Relaxed structures: P-3m1 SnS2(0001) on C2/m ZnV2O6(201)

3 cells of SnS2(0001) on 1 of ZnV2O6(201), with [11-20] along [010]; the film is strained by −2.1% and −4.6% in the plane and +3.5% along its normal. The learned potential PET-MAD placed the film on the substrate, for up to three pairs of terminations. DFT then relaxed up to 6 Å on each side of the interface, with the rest of the substrate held and the rest of the film rigid, and the same atoms of each slab alone.

The interface (42 O, 24 S, 12 Sn, 14 V and 7 Zn atoms), relaxed in r2SCAN+rVV10:
99
Lattice="3.4955 0 0 -1.7477 9.3169 0 0 0 60.48" pbc="T T F"
O 1.748 5.469 7.803
O 1.751 0.745 9.084
V 1.747 5.841 9.322
O 1.75 8.038 9.352
O 0 6.45 9.623
V 0.003 8.515 9.752
Zn 1.753 2.443 9.953
O 1.747 4.314 10.172
O 0.003 2.043 10.969
O 0.005 8.761 11.399
O 1.748 6.482 11.992
O -0.001 4.441 12.456
V 0.002 2.352 12.629
Zn 1.756 8.309 12.644
V 1.746 4.988 12.703
O 1.748 2.84 12.82
O 0.001 0.83 13.343
O 0 7.824 13.894
O 1.748 5.269 14.351
O 0 2.95 14.911
O 1.748 0.911 15.44
V 0 8.131 15.538
Zn 0 4.784 15.604
V 0 1.438 15.67
O 1.748 8.657 15.767
O 0 6.618 16.297
O 1.748 4.299 16.857
O 0 1.744 17.313
O 0 8.742 17.874
O 1.748 6.703 18.403
V 1.748 4.605 18.5
Zn 1.748 1.259 18.566
V 0 7.229 18.632
O 0 5.132 18.73
O 1.748 3.093 19.259
O 0 0.774 19.819
O 0 7.536 20.276
O 1.748 5.217 20.836
O 0 3.178 21.365
V 0 1.08 21.463
Zn 1.748 7.051 21.529
V 1.748 3.704 21.595
O 1.748 1.606 21.692
O 1.748 8.884 22.222
O 0 6.565 22.782
O 1.748 3.996 23.23
O 0 1.686 23.775
O 0 8.983 24.298
V 0 6.836 24.434
V 0 0.162 24.482
Zn 0 3.513 24.489
O 1.748 7.386 24.643
O 0 5.334 25.15
O 1.748 3.045 25.734
O 0 0.458 26.147
O 0 7.506 26.816
Zn 1.748 0.051 27.166
V 1.748 3.29 27.383
O 1.748 5.372 27.416
V 0.001 5.982 27.681
O 0 3.794 27.776
O 1.748 1.744 28.049
O 0.001 6.431 29.187
S 0.006 2.435 31.314
S 0.007 8.644 31.282
S 1.754 5.471 31.366
Sn 1.755 1.375 32.801
Sn 1.755 7.58 32.787
Sn 0.007 4.474 32.882
S 0.007 0.322 34.298
S 0.007 6.576 34.325
S 1.755 3.406 34.364
S 1.757 1.442 37.478
S 0.009 4.548 37.478
S 1.757 7.654 37.478
Sn 0.008 0.405 38.991
Sn 1.756 3.51 38.991
Sn 0.008 6.616 38.991
S 0.006 2.468 40.499
S 1.754 5.574 40.499
S 0.006 8.68 40.499
S 1.757 1.442 43.612
S 0.009 4.548 43.612
S 1.757 7.654 43.612
Sn 0.008 0.405 45.125
Sn 1.756 3.51 45.125
Sn 0.008 6.616 45.125
S 0.006 2.468 46.634
S 1.754 5.574 46.634
S 0.006 8.68 46.634
S 1.761 1.397 49.706
S 0.013 4.503 49.706
S 1.761 7.608 49.706
Sn 0.015 0.359 51.215
Sn 1.763 3.465 51.215
Sn 0.015 6.57 51.215
S 0.014 2.423 52.722
S 1.762 5.528 52.722
S 0.014 8.634 52.722

The strained slab of P-3m1 SnS2(0001) alone (24 S and 12 Sn atoms), relaxed in r2SCAN+rVV10:
36
Lattice="3.4955 0 0 -1.7477 9.3169 0 0 0 34.56" pbc="T T F"
S 0.013 2.446 6.599
S 1.762 5.551 6.599
S 0.014 8.657 6.6
Sn 1.761 1.406 8.107
Sn 0.014 4.512 8.107
Sn 1.762 7.617 8.107
S 0.011 0.365 9.617
S 1.759 3.471 9.616
S 0.011 6.576 9.616
S 1.759 1.465 12.716
S 0.011 4.571 12.716
S 1.759 7.677 12.716
Sn 0.01 0.428 14.229
Sn 1.758 3.533 14.229
Sn 0.01 6.639 14.229
S 0.008 2.491 15.738
S 1.756 5.597 15.738
S 0.008 8.703 15.738
S 1.759 1.465 18.851
S 0.011 4.571 18.851
S 1.759 7.677 18.851
Sn 0.01 0.428 20.363
Sn 1.758 3.533 20.363
Sn 0.01 6.639 20.363
S 0.008 2.491 21.872
S 1.756 5.597 21.872
S 0.008 8.703 21.872
S 1.763 1.42 24.945
S 0.015 4.526 24.945
S 1.763 7.631 24.945
Sn 0.018 0.382 26.454
Sn 1.765 3.488 26.454
Sn 0.017 6.593 26.454
S 0.016 2.446 27.961
S 1.764 5.551 27.961
S 0.016 8.657 27.961
